Relaxed structures: Pnma Ca3SiO(110) on I41/amd ZrSiO4(100)

1 cell of Ca3SiO(110) on 2 of ZrSiO4(100), with [001] along [010]; the film is strained by +4.3% and −0.7% in the plane and −0.6% along its normal. The learned potential PET-MAD placed the film on the substrate, for up to three pairs of terminations. DFT then relaxed up to 6 Å on each side of the interface, with the rest of the substrate held and the rest of the film rigid, and the same atoms of each slab alone.

The interface (54 Ca, 114 O, 42 Si and 24 Zr atoms), relaxed in r2SCAN+rVV10:
234
Lattice="0 6.6055 0 -11.9793 0 0 0 0 57.6" pbc="T T F"
O -7.23 3.301 6.548
O -1.24 3.301 6.548
O -6.248 6.604 6.546
O -0.259 6.604 6.546
O -8.592 1.187 7.592
O -2.603 1.187 7.592
O -10.872 2.111 7.591
O -4.883 2.111 7.591
Si -6.021 3.301 7.605
Si -0.032 3.301 7.605
O -10.873 4.492 7.59
O -4.884 4.492 7.59
O -8.594 5.413 7.589
O -2.605 5.413 7.589
Si -7.455 6.603 7.606
Si -1.465 6.603 7.606
Zr -8.914 3.301 7.767
Zr -2.924 3.301 7.767
Zr -10.554 6.603 7.766
Zr -4.564 6.603 7.766
O -6.999 3.302 8.954
O -1.009 3.302 8.954
O -6.476 6.604 8.953
O -0.487 6.604 8.953
O -9.387 3.302 9.804
O -3.398 3.302 9.804
O -10.081 6.604 9.804
O -4.091 6.604 9.804
Zr -6.009 0 11.017
Zr -0.019 0 11.017
O -7.924 1.22 11.024
O -1.935 1.22 11.024
O -11.543 2.082 11.024
O -5.554 2.082 11.024
Si -10.474 3.302 11.021
Zr -7.467 3.303 11.017
Si -4.484 3.302 11.021
Zr -1.478 3.303 11.017
O -11.543 4.522 11.025
O -5.553 4.522 11.025
O -7.923 5.385 11.025
O -1.933 5.385 11.025
Si -8.993 6.604 11.02
Si -3.003 6.604 11.02
O -10.058 0 12.239
O -4.068 0 12.239
O -9.409 3.303 12.239
O -3.419 3.303 12.239
O -6.414 0 13.105
O -0.424 0 13.105
O -7.063 3.303 13.105
O -1.073 3.303 13.105
Zr -10.482 0 14.323
Si -7.487 0 14.323
Zr -4.492 0 14.323
Si -1.497 0 14.323
O -8.56 1.218 14.323
O -2.571 1.218 14.323
O -10.906 2.085 14.323
O -4.917 2.085 14.323
Zr -8.985 3.303 14.323
Si -5.99 3.303 14.323
Zr -2.995 3.303 14.323
Si 0 3.303 14.323
O -10.906 4.521 14.323
O -4.917 4.521 14.323
O -8.56 5.387 14.323
O -2.571 5.387 14.323
O -6.414 0 15.542
O -0.424 0 15.542
O -7.063 3.303 15.542
O -1.073 3.303 15.542
O -10.058 0 16.408
O -4.068 0 16.408
O -9.409 3.303 16.408
O -3.419 3.303 16.408
Si -8.985 0 17.626
Zr -5.99 0 17.626
Si -2.995 0 17.626
Zr 0 0 17.626
O -7.911 1.218 17.626
O -1.922 1.218 17.626
O -11.555 2.085 17.626
O -5.565 2.085 17.626
Si -10.482 3.303 17.626
Zr -7.487 3.303 17.626
Si -4.492 3.303 17.626
Zr -1.497 3.303 17.626
O -11.555 4.521 17.626
O -5.565 4.521 17.626
O -7.911 5.387 17.626
O -1.922 5.387 17.626
O -10.058 0 18.844
O -4.068 0 18.844
O -9.409 3.303 18.844
O -3.419 3.303 18.844
O -6.414 0 19.711
O -0.424 0 19.711
O -7.063 3.303 19.711
O -1.073 3.303 19.711
Zr -10.459 0.005 20.894
Si -1.513 0.002 20.907
O -8.556 1.215 20.928
O -2.548 1.238 20.891
O -10.911 2.087 20.918
O -4.91 2.093 20.908
Si -11.977 3.307 20.919
Zr -8.989 3.302 20.923
Si -5.983 3.301 20.917
Zr -3.012 3.3 20.91
O -10.911 4.529 20.933
O -4.916 4.516 20.938
O -8.549 5.389 20.945
O -2.55 5.37 20.921
Si -7.452 0.003 20.97
Zr -4.51 0.005 20.988
O -0.432 0.016 22.138
O -7.068 3.271 22.137
O -6.383 0.028 22.181
O -1.055 3.306 22.163
O -10.083 0.051 22.979
O -3.901 0.054 22.958
O -3.421 3.232 23.012
O -9.452 3.281 23.018
Zr -11.953 0.011 24.13
O -7.986 5.359 24.081
Si -9 0.005 24.201
Zr -7.459 3.341 24.156
Zr -1.537 3.313 24.175
O -5.556 4.509 24.181
Si -2.975 0.016 24.262
O -7.968 1.258 24.286
Si -10.454 3.291 24.292
Si -4.46 3.304 24.285
O -1.826 5.431 24.289
O -1.849 1.215 24.368
O -11.569 2.1 24.366
O -5.579 2.119 24.414
O -11.547 4.509 24.362
Zr -6.021 6.592 24.6
O -3.302 3.442 25.421
O -10.11 6.583 25.41
O -9.355 3.278 25.498
O -4.035 6.526 25.457
Ca -9.202 1.473 27.067
Ca -9.556 4.936 27.118
Si -6.876 6.142 27.09
Ca -3.951 4.967 27.156
O -10.483 6.57 28.416
O -4.63 3.337 28.527
Ca -5.518 1.372 28.933
Ca -11.637 1.574 29.563
Ca -6.069 4.581 29.624
Si -8.94 3.2 29.658
Ca -11.809 5.059 29.684
Si -2.591 6.471 29.703
Ca -2.897 3.137 29.821
Ca -8.755 6.494 29.861
O -0.698 3.217 30.939
O -6.694 6.505 30.974
Ca -4.631 0.038 32.124
Ca -7.565 1.728 32.139
Ca -1.468 1.443 32.312
Ca -10.638 3.336 32.275
Si -4.727 3.26 32.401
Ca -1.792 4.755 32.373
Si -10.691 6.517 32.358
Ca -7.585 5.016 32.526
O -8.657 3.223 33.652
O -2.669 6.526 33.652
Ca -9.776 1.552 34.891
Ca -3.441 1.684 35.007
Ca -6.643 2.996 34.98
Si -0.647 3.199 34.974
Ca -3.886 4.994 34.994
Ca -0.667 6.3 34.99
Si -6.689 6.502 35.016
Ca -9.517 4.852 35.112
O -4.668 3.223 36.343
O -10.657 6.526 36.343
Ca -11.793 1.595 37.572
Ca -8.663 0.141 37.688
Ca -5.448 1.455 37.69
Si -8.686 3.247 37.71
Ca -2.686 3.445 37.698
Ca -5.89 4.761 37.678
Si -2.646 6.548 37.668
Ca -11.536 4.896 37.791
O -0.674 3.223 39.033
O -6.665 6.526 39.033
Ca -1.792 1.552 40.272
Ca -7.436 1.684 40.388
Ca -10.639 2.996 40.36
Si -4.643 3.199 40.355
Ca -7.882 4.994 40.375
Ca -4.663 6.3 40.37
Si -10.685 6.502 40.396
Ca -1.533 4.852 40.493
O -8.663 3.223 41.724
O -2.674 6.526 41.723
Ca -3.81 1.595 42.952
Si -6.642 6.548 43.048
Ca -0.679 0.141 43.069
Ca -9.444 1.455 43.071
Si -0.703 3.247 43.091
Ca -6.682 3.445 43.078
Ca -9.886 4.761 43.059
Ca -3.553 4.896 43.172
O -4.669 3.223 44.413
O -10.66 6.526 44.413
Ca -5.788 1.552 45.653
Si -8.674 3.204 45.677
Ca -8.655 6.258 45.71
Si -2.7 6.529 45.717
Ca -11.463 1.67 45.819
Ca -2.662 2.967 45.773
Ca -11.841 4.977 45.775
Ca -5.511 4.872 45.902
O -6.689 6.525 47.024
O -0.669 3.223 47.203
Ca -7.807 1.61 48.108
Ca -1.976 4.88 48.28
Si -10.688 6.559 48.28
Si -4.67 3.358 48.437
Ca -4.744 0.319 48.5
Ca -10.54 3.441 48.53
Ca -1.557 1.407 48.642
Ca -7.587 4.932 48.639
O -2.811 6.445 49.597
O -8.615 2.919 49.751
Ca -9.387 0.894 50.772
Ca -6.645 2.88 50.933
Si -6.668 6.496 50.949
Ca -3.971 5.364 51.032

The strained slab of Pnma Ca3SiO(110) alone (54 Ca, 18 O and 18 Si atoms), relaxed in r2SCAN+rVV10:
90
Lattice="0 6.6055 0 -11.9793 0 0 0 0 38.4" pbc="T T F"
Ca -9.389 1.065 7.195
Ca -6.732 3.555 7.267
Si -6.702 6.564 7.258
Ca -3.987 5.548 7.467
O -4.772 3.545 8.486
O -10.559 0.011 8.64
Ca -5.772 1.525 9.566
Ca -11.793 5.044 9.605
Ca -2.853 3.044 9.739
Si -8.701 3.094 9.768
Ca -8.642 6.158 9.762
Si -2.655 6.513 9.918
Ca -11.401 1.563 9.954
Ca -5.637 4.826 10.107
O -0.71 3.256 11.011
O -6.678 6.557 11.209
Ca -7.827 1.637 12.313
Ca -1.861 4.827 12.411
Ca -4.697 0.196 12.503
Ca -1.514 1.526 12.474
Si -4.679 3.264 12.527
Ca -10.693 3.5 12.454
Si -10.666 6.558 12.508
Ca -7.597 4.984 12.67
O -8.677 3.257 13.813
O -2.689 6.559 13.814
Ca -9.796 1.586 15.053
Ca -6.663 3.03 15.141
Si -0.667 3.233 15.135
Ca -3.46 1.718 15.168
Ca -3.906 5.028 15.155
Ca -0.687 6.334 15.151
Si -6.709 6.536 15.177
Ca -9.537 4.886 15.274
O -4.687 3.257 16.504
O -10.677 6.559 16.504
Ca -11.813 1.628 17.733
Ca -8.682 0.175 17.849
Ca -5.91 4.795 17.84
Si -2.666 6.582 17.829
Ca -5.468 1.489 17.851
Si -8.706 3.28 17.871
Ca -2.706 3.479 17.859
Ca -11.556 4.929 17.953
O -0.693 3.257 19.194
O -6.684 6.559 19.194
Ca -1.812 1.586 20.433
Ca -7.456 1.718 20.549
Ca -10.658 3.03 20.521
Si -4.663 3.233 20.516
Ca -7.902 5.028 20.536
Ca -4.683 6.334 20.532
Si -10.704 6.536 20.558
Ca -1.553 4.886 20.654
O -8.683 3.257 21.885
O -2.693 6.559 21.885
Ca -3.829 1.628 23.114
Ca -0.699 0.175 23.23
Ca -9.464 1.489 23.232
Ca -6.702 3.479 23.24
Ca -9.906 4.795 23.22
Si -6.662 6.582 23.21
Si -0.723 3.28 23.252
Ca -3.573 4.929 23.333
O -4.689 3.257 24.574
O -10.68 6.559 24.575
Ca -5.808 1.586 25.814
Si -8.694 3.238 25.838
Ca -2.682 3.001 25.935
Ca -11.861 5.011 25.937
Ca -8.675 6.292 25.872
Si -2.72 6.562 25.878
Ca -11.483 1.704 25.98
Ca -5.531 4.906 26.063
O -6.709 6.559 27.185
O -0.688 3.257 27.364
Ca -7.827 1.643 28.27
Ca -1.996 4.914 28.442
Si -10.708 6.593 28.441
Si -4.69 3.391 28.598
Ca -4.764 0.353 28.661
Ca -10.56 3.475 28.692
Ca -1.577 1.441 28.803
Ca -7.607 4.965 28.8
O -2.831 6.479 29.759
O -8.635 2.953 29.913
Ca -9.407 0.928 30.933
Ca -6.665 2.914 31.094
Si -6.688 6.53 31.11
Ca -3.991 5.398 31.194

The interface (54 Ca, 114 O, 42 Si and 24 Zr atoms), relaxed in r2SCAN+rVV10:
234
Lattice="0 6.6055 0 -11.9793 0 0 0 0 57.6" pbc="T T F"
O -7.23 3.301 6.504
O -1.24 3.301 6.504
O -6.248 6.604 6.502
O -0.259 6.604 6.502
O -8.592 1.187 7.548
O -2.603 1.187 7.548
O -10.872 2.111 7.547
O -4.883 2.111 7.547
O -10.873 4.492 7.546
O -4.884 4.492 7.546
O -8.594 5.413 7.545
O -2.605 5.413 7.545
Si -6.021 3.301 7.562
Si -0.032 3.301 7.562
Si -7.455 6.603 7.562
Si -1.465 6.603 7.562
Zr -8.914 3.301 7.723
Zr -2.924 3.301 7.723
Zr -10.554 6.603 7.722
Zr -4.564 6.603 7.722
O -6.999 3.302 8.91
O -1.009 3.302 8.91
O -6.476 6.604 8.91
O -0.487 6.604 8.91
O -9.387 3.302 9.76
O -3.398 3.302 9.76
O -10.081 6.604 9.76
O -4.091 6.604 9.76
Zr -6.009 0 10.973
Zr -0.019 0 10.973
O -7.924 1.22 10.98
O -1.935 1.22 10.98
O -11.543 2.082 10.981
O -5.554 2.082 10.981
Si -10.474 3.302 10.977
Zr -7.467 3.303 10.973
Si -4.484 3.302 10.977
Zr -1.478 3.303 10.973
O -11.543 4.522 10.981
O -5.553 4.522 10.981
O -7.923 5.385 10.981
O -1.933 5.385 10.981
Si -8.993 6.604 10.976
Si -3.003 6.604 10.976
O -10.058 0 12.195
O -4.068 0 12.195
O -9.409 3.303 12.195
O -3.419 3.303 12.195
O -6.414 0 13.062
O -0.424 0 13.062
O -7.063 3.303 13.062
O -1.073 3.303 13.062
Zr -10.482 0 14.28
Si -7.487 0 14.28
Zr -4.492 0 14.28
Si -1.497 0 14.28
O -8.56 1.218 14.28
O -2.571 1.218 14.28
O -10.906 2.085 14.28
O -4.917 2.085 14.28
Zr -8.985 3.303 14.28
Si -5.99 3.303 14.28
Zr -2.995 3.303 14.28
Si 0 3.303 14.28
O -10.906 4.521 14.28
O -4.917 4.521 14.28
O -8.56 5.387 14.28
O -2.571 5.387 14.28
O -6.414 0 15.498
O -0.424 0 15.498
O -7.063 3.303 15.498
O -1.073 3.303 15.498
O -10.058 0 16.364
O -4.068 0 16.364
O -9.409 3.303 16.364
O -3.419 3.303 16.364
Si -8.985 0 17.582
Zr -5.99 0 17.582
Si -2.995 0 17.582
Zr 0 0 17.582
O -7.911 1.218 17.582
O -1.922 1.218 17.582
O -11.555 2.085 17.582
O -5.565 2.085 17.582
Si -10.482 3.303 17.582
Zr -7.487 3.303 17.582
Si -4.492 3.303 17.582
Zr -1.497 3.303 17.582
O -11.555 4.521 17.582
O -5.565 4.521 17.582
O -7.911 5.387 17.582
O -1.922 5.387 17.582
O -10.058 0 18.801
O -4.068 0 18.801
O -9.409 3.303 18.801
O -3.419 3.303 18.801
O -6.414 0 19.667
O -0.424 0 19.667
O -7.063 3.303 19.667
O -1.073 3.303 19.667
O -2.583 1.22 20.845
Zr -10.481 0.009 20.881
Si -7.495 0 20.872
Zr -4.484 0.014 20.862
Si -1.508 0.011 20.867
O -8.561 1.219 20.863
O -10.912 2.095 20.881
O -4.936 2.085 20.863
Zr -9.014 3.299 20.872
Si -5.986 3.311 20.874
Zr -2.993 3.302 20.94
Si -0.033 3.303 20.923
O -10.923 4.525 20.913
O -4.935 4.541 20.902
O -8.558 5.382 20.891
O -2.573 5.396 20.896
O -6.431 0.02 22.107
O -0.422 0.068 22.077
O -7.07 3.297 22.099
O -1.105 3.264 22.139
O -4.068 0.146 22.94
O -10.003 0.031 22.977
O -9.404 3.204 22.966
O -3.533 3.245 22.971
O -11.504 4.484 23.987
O -1.958 5.433 24.012
Zr -5.952 0.039 24.118
Zr -7.519 3.322 24.113
Zr -11.962 6.48 24.093
Si -3.015 0.06 24.196
Si -10.449 3.272 24.236
O -5.641 4.532 24.225
Si -8.999 0.03 24.264
O -7.884 1.225 24.319
Si -4.502 3.344 24.263
O -7.887 5.434 24.299
O -1.893 1.229 24.4
O -11.495 2.023 24.402
O -5.625 2.141 24.377
Zr -1.526 3.372 24.42
O -4.163 6.542 25.343
O -9.303 3.402 25.39
O -3.424 3.5 25.44
O -10.095 6.565 25.456
Ca -11.529 1.403 26.817
Si -0.589 4.229 27.013
Ca -9.674 4.957 27.136
Ca -3.406 5.225 27.097
O -10.549 0.697 28.576
O -4.451 4.084 28.635
Ca -5.612 2.403 29.382
Ca -0.023 5.925 29.613
Ca -2.531 3.626 29.654
Ca -8.685 0.555 29.8
Si -2.725 0.623 29.843
Ca -11.161 2.599 29.775
Si -8.413 4.105 29.771
Ca -5.394 5.565 29.954
O -6.55 0.807 30.991
O -0.534 4.058 31.045
Ca -7.585 2.517 32.255
Si -10.475 0.854 32.414
Ca -4.534 1.056 32.357
Ca -1.295 2.281 32.389
Ca -10.553 4.379 32.412
Ca -1.84 5.566 32.385
Si -4.588 4.119 32.537
Ca -7.403 5.817 32.534
O -2.531 0.809 33.742
O -8.52 4.112 33.742
Ca -9.639 2.441 34.982
Ca -0.53 0.584 35.08
Si -6.552 0.786 35.106
Ca -3.303 2.573 35.097
Ca -6.506 3.885 35.07
Si -0.51 4.088 35.064
Ca -3.749 5.883 35.084
Ca -9.38 5.741 35.203
O -10.52 0.809 36.433
O -4.53 4.112 36.433
Ca -11.656 2.484 37.662
Si -2.509 0.831 37.758
Ca -8.525 1.03 37.778
Ca -5.311 2.344 37.78
Si -8.549 4.136 37.8
Ca -2.549 4.334 37.788
Ca -5.753 5.65 37.769
Ca -11.399 5.785 37.882
O -6.527 0.809 39.123
O -0.536 4.112 39.123
Ca -1.655 2.441 40.362
Si -4.506 4.088 40.445
Ca -4.526 0.584 40.46
Si -10.547 0.786 40.486
Ca -7.299 2.573 40.478
Ca -10.501 3.885 40.45
Ca -7.745 5.883 40.465
Ca -1.396 5.741 40.583
O -2.536 0.809 41.813
O -8.526 4.112 41.814
Ca -3.672 2.484 43.042
Si -6.505 0.831 43.139
Ca -9.749 5.65 43.149
Ca -0.542 1.03 43.159
Ca -9.307 2.344 43.161
Si -0.566 4.136 43.181
Ca -6.545 4.334 43.169
Ca -3.415 5.785 43.262
O -10.523 0.809 44.503
O -4.532 4.112 44.503
Ca -5.651 2.441 45.743
Si -8.459 4.11 45.733
Si -2.598 0.774 45.817
Ca -11.193 2.717 45.786
Ca -2.526 3.888 45.818
Ca -8.54 0.555 45.901
Ca -11.831 5.988 45.873
Ca -5.473 5.707 45.968
O -0.555 4.158 47.111
O -6.509 0.774 47.263
Ca -7.635 2.599 48.321
Ca -4.357 0.961 48.409
Ca -1.09 2.234 48.37
Si -4.666 4.044 48.416
Si -10.345 0.952 48.477
Ca -10.577 4.56 48.55
Ca -1.958 5.471 48.627
Ca -7.461 5.737 48.84
O -8.648 4.07 49.654
O -2.428 0.931 49.776
Ca -3.185 2.891 50.824
Si -0.527 3.948 50.921
Ca -9.777 2.835 50.989
Ca -0.586 0.419 51.053

The strained slab of Pnma Ca3SiO(110) alone (54 Ca, 18 O and 18 Si atoms), relaxed in r2SCAN+rVV10:
90
Lattice="0 6.6055 0 -11.9793 0 0 0 0 38.4" pbc="T T F"
Ca -0.562 1.204 7.254
Ca -3.316 5.395 7.317
Si -0.605 4.305 7.351
Ca -9.93 5.381 7.443
O -10.677 0.708 8.523
O -4.45 4.183 8.663
Ca -5.609 2.502 9.478
Ca -11.152 2.769 9.649
Si -2.743 0.687 9.816
Ca -2.525 3.715 9.769
Si -8.434 4.234 9.848
Ca -8.744 0.697 9.905
Ca -11.976 6.01 9.927
Ca -5.459 5.635 10.013
O -6.583 0.883 11.035
O -0.557 4.098 11.188
Ca -7.585 2.587 12.328
Ca -4.546 1.095 12.415
Ca -1.268 2.283 12.445
Si -10.494 0.883 12.469
Ca -10.568 4.356 12.5
Ca -1.888 5.541 12.533
Si -4.631 4.157 12.572
Ca -7.453 5.878 12.602
O -2.562 0.84 13.81
O -8.551 4.143 13.809
Ca -9.67 2.472 15.049
Ca -0.561 0.614 15.147
Ca -6.537 3.916 15.137
Si -0.541 4.119 15.131
Si -6.583 0.817 15.173
Ca -3.334 2.604 15.165
Ca -3.78 5.913 15.152
Ca -9.411 5.771 15.27
O -10.551 0.84 16.5
O -4.561 4.142 16.5
Ca -11.687 2.514 17.729
Si -2.54 0.862 17.825
Ca -8.556 1.061 17.845
Ca -5.342 2.375 17.848
Ca -5.784 5.681 17.836
Si -8.58 4.166 17.867
Ca -2.58 4.365 17.855
Ca -11.43 5.815 17.949
O -6.558 0.84 19.19
O -0.567 4.143 19.19
Ca -1.686 2.472 20.43
Ca -4.557 0.614 20.528
Ca -7.33 2.604 20.545
Ca -10.532 3.916 20.518
Si -4.537 4.119 20.512
Ca -7.776 5.913 20.532
Si -10.578 0.817 20.554
Ca -1.427 5.771 20.651
O -2.567 0.84 21.881
O -8.557 4.142 21.881
Ca -3.703 2.514 23.11
Si -6.535 0.862 23.206
Ca -0.573 1.061 23.226
Ca -9.338 2.375 23.228
Si -0.597 4.166 23.248
Ca -6.576 4.365 23.236
Ca -9.78 5.681 23.217
Ca -3.446 5.815 23.329
O -10.554 0.84 24.571
O -4.563 4.143 24.57
Ca -5.682 2.472 25.81
Si -8.49 4.141 25.8
Si -2.629 0.804 25.884
Ca -11.224 2.747 25.854
Ca -2.557 3.918 25.886
Ca -11.862 6.018 25.941
Ca -8.571 0.585 25.968
Ca -5.504 5.738 26.035
O -0.586 4.188 27.178
O -6.54 0.805 27.33
Ca -1.121 2.265 28.437
Ca -7.666 2.629 28.389
Si -10.376 0.983 28.545
Ca -4.388 0.991 28.476
Si -4.697 4.074 28.484
Ca -10.608 4.591 28.617
Ca -1.989 5.502 28.694
Ca -7.492 5.768 28.907
O -8.678 4.101 29.721
O -2.459 0.962 29.844
Ca -3.216 2.922 30.891
Si -0.558 3.978 30.989
Ca -0.617 0.449 31.12
Ca -9.808 2.865 31.056

The interface (54 Ca, 114 O, 42 Si and 24 Zr atoms), relaxed in r2SCAN+rVV10:
234
Lattice="0 6.6055 0 -11.9793 0 0 0 0 60.48" pbc="T T F"
O -7.23 3.301 7.921
O -1.24 3.301 7.921
O -6.248 6.604 7.919
O -0.259 6.604 7.919
O -8.592 1.187 8.965
O -2.603 1.187 8.965
O -10.872 2.111 8.963
O -4.883 2.111 8.963
Si -6.021 3.301 8.978
Si -0.032 3.301 8.978
O -10.873 4.492 8.962
O -4.884 4.492 8.962
O -8.594 5.413 8.962
O -2.605 5.413 8.962
Si -7.455 6.603 8.979
Si -1.465 6.603 8.979
Zr -8.914 3.301 9.14
Zr -2.924 3.301 9.14
Zr -10.554 6.603 9.139
Zr -4.564 6.603 9.139
O -6.999 3.302 10.327
O -1.009 3.302 10.327
O -6.476 6.604 10.326
O -0.487 6.604 10.326
O -9.387 3.302 11.177
O -3.398 3.302 11.177
O -10.081 6.604 11.177
O -4.091 6.604 11.177
Zr -6.009 0 12.39
Zr -0.019 0 12.39
O -7.924 1.22 12.397
O -1.935 1.22 12.397
O -11.543 2.082 12.397
O -5.554 2.082 12.397
Si -10.474 3.302 12.393
Zr -7.467 3.303 12.39
Si -4.484 3.302 12.393
Zr -1.478 3.303 12.39
O -11.543 4.522 12.398
O -5.553 4.522 12.398
O -7.923 5.385 12.398
O -1.933 5.385 12.398
Si -8.993 6.604 12.393
Si -3.003 6.604 12.393
O -10.058 0 13.612
O -4.068 0 13.612
O -9.409 3.303 13.612
O -3.419 3.303 13.612
O -6.414 0 14.478
O -0.424 0 14.478
O -7.063 3.303 14.478
O -1.073 3.303 14.478
Zr -10.482 0 15.696
Si -7.487 0 15.696
Zr -4.492 0 15.696
Si -1.497 0 15.696
O -8.56 1.218 15.696
O -2.571 1.218 15.696
O -10.906 2.085 15.696
O -4.917 2.085 15.696
Zr -8.985 3.303 15.696
Si -5.99 3.303 15.696
Zr -2.995 3.303 15.696
Si 0 3.303 15.696
O -10.906 4.521 15.696
O -4.917 4.521 15.696
O -8.56 5.387 15.696
O -2.571 5.387 15.696
O -6.414 0 16.915
O -0.424 0 16.915
O -7.063 3.303 16.915
O -1.073 3.303 16.915
O -10.058 0 17.781
O -4.068 0 17.781
O -9.409 3.303 17.781
O -3.419 3.303 17.781
Si -8.985 0 18.999
Zr -5.99 0 18.999
Si -2.995 0 18.999
Zr 0 0 18.999
O -7.911 1.218 18.999
O -1.922 1.218 18.999
O -11.555 2.085 18.999
O -5.565 2.085 18.999
Si -10.482 3.303 18.999
Zr -7.487 3.303 18.999
Si -4.492 3.303 18.999
Zr -1.497 3.303 18.999
O -11.555 4.521 18.999
O -5.565 4.521 18.999
O -7.911 5.387 18.999
O -1.922 5.387 18.999
O -10.058 0 20.217
O -4.068 0 20.217
O -9.409 3.303 20.217
O -3.419 3.303 20.217
O -6.414 0 21.084
O -0.424 0 21.084
O -7.063 3.303 21.084
O -1.073 3.303 21.084
Zr -10.481 0.019 22.291
Si -7.488 0.014 22.292
Zr -4.475 0.022 22.278
Si -1.503 0.019 22.292
O -8.555 1.233 22.285
O -2.576 1.226 22.268
O -10.905 2.107 22.302
O -4.932 2.087 22.266
Zr -9.007 3.313 22.272
Si -5.973 3.319 22.281
Si -0.034 3.314 22.344
O -10.919 4.536 22.32
O -4.935 4.556 22.301
O -8.553 5.396 22.313
O -2.569 5.407 22.319
Zr -2.977 3.311 22.37
O -6.423 0.041 23.528
O -0.418 0.076 23.509
O -7.05 3.311 23.515
O -1.097 3.287 23.561
O -10.015 0.076 24.379
O -4.055 0.152 24.368
O -9.382 3.293 24.367
O -3.568 3.28 24.356
O -11.502 4.586 25.427
Zr -5.936 0.073 25.54
Zr -7.493 3.365 25.513
O -1.93 5.475 25.515
Zr -0.004 6.603 25.535
Si -8.987 0.06 25.633
Si -3.004 0.094 25.63
Si -10.444 3.381 25.598
O -7.895 1.272 25.725
Si -4.493 3.374 25.664
O -5.637 4.564 25.657
O -7.883 5.466 25.672
O -1.877 1.267 25.794
O -11.444 2.101 25.799
O -5.624 2.174 25.787
Zr -1.473 3.407 25.985
O -10.07 0.013 26.846
O -9.336 3.462 26.811
O -4.155 6.585 26.775
O -3.429 3.522 26.852
Ca -10.484 1.865 28.186
Si -0.629 3.981 28.508
Ca -3.434 5.208 28.51
Ca -9.806 5.158 28.627
O -10.549 0.512 29.887
O -4.572 4.048 29.998
Ca -5.786 2.402 30.795
Ca -0.176 5.818 30.851
Ca -2.703 3.55 31.076
Si -8.601 3.918 31.128
Ca -11.5 2.413 31.155
Ca -8.818 0.493 31.297
Si -2.843 0.563 31.26
Ca -5.473 5.564 31.291
O -6.68 0.712 32.401
O -0.67 4.003 32.423
Ca -4.65 0.99 33.75
Ca -7.744 2.369 33.728
Ca -10.644 4.298 33.72
Ca -1.878 5.606 33.694
Si -10.635 0.801 33.833
Ca -1.482 2.333 33.878
Si -4.686 4.041 33.885
Ca -7.421 5.657 33.89
O -2.652 0.744 35.131
O -8.643 4.047 35.131
Ca -3.771 5.679 36.37
Ca -0.638 0.518 36.458
Si -6.622 0.72 36.453
Ca -9.861 2.515 36.473
Ca -6.642 3.822 36.469
Si -0.684 4.024 36.495
Ca -9.415 5.811 36.486
Ca -3.512 2.373 36.591
O -10.642 0.744 37.822
O -4.652 4.047 37.822
Si -8.62 4.069 39.147
Ca -5.788 5.721 39.051
Si -2.682 0.768 39.189
Ca -8.661 0.966 39.177
Ca -11.865 2.283 39.157
Ca -2.658 4.268 39.167
Ca -11.423 5.582 39.169
Ca -5.531 2.417 39.27
O -6.648 0.744 40.511
O -0.66 4.047 40.512
Ca -4.634 0.518 41.839
Si -10.618 0.72 41.833
Ca -10.637 3.822 41.849
Ca -7.767 5.679 41.751
Ca -1.877 2.515 41.853
Si -4.68 4.024 41.875
Ca -1.432 5.811 41.867
Ca -7.508 2.373 41.972
O -2.659 0.744 43.202
O -8.648 4.047 43.202
Ca -9.784 5.721 44.431
Ca -3.881 2.283 44.538
Si -0.637 4.069 44.527
Ca -6.654 4.268 44.547
Ca -3.439 5.582 44.549
Si -6.677 0.768 44.569
Ca -0.677 0.966 44.557
Ca -9.527 2.417 44.651
O -10.644 0.744 45.892
O -4.656 4.047 45.892
Ca -11.763 5.679 47.131
Si -2.648 0.668 47.182
Ca -5.83 2.439 47.186
Ca -2.635 3.797 47.21
Si -8.637 4.037 47.156
Ca -8.616 0.472 47.267
Ca -11.355 2.474 47.285
Ca -5.5 5.716 47.292
O -0.655 4.038 48.501
O -6.614 0.708 48.642
Ca -7.795 2.471 49.747
Ca -4.465 0.886 49.794
Ca -1.208 2.167 49.804
Si -4.764 3.984 49.779
Si -10.46 0.869 49.903
Ca -2.022 5.429 49.946
Ca -10.686 4.49 49.973
Ca -7.545 5.599 50.168
O -8.758 3.973 51.062
O -2.559 0.866 51.17
Ca -3.317 2.863 52.196
Si -0.652 3.884 52.326
Ca -9.911 2.742 52.394
Ca -0.757 0.333 52.476
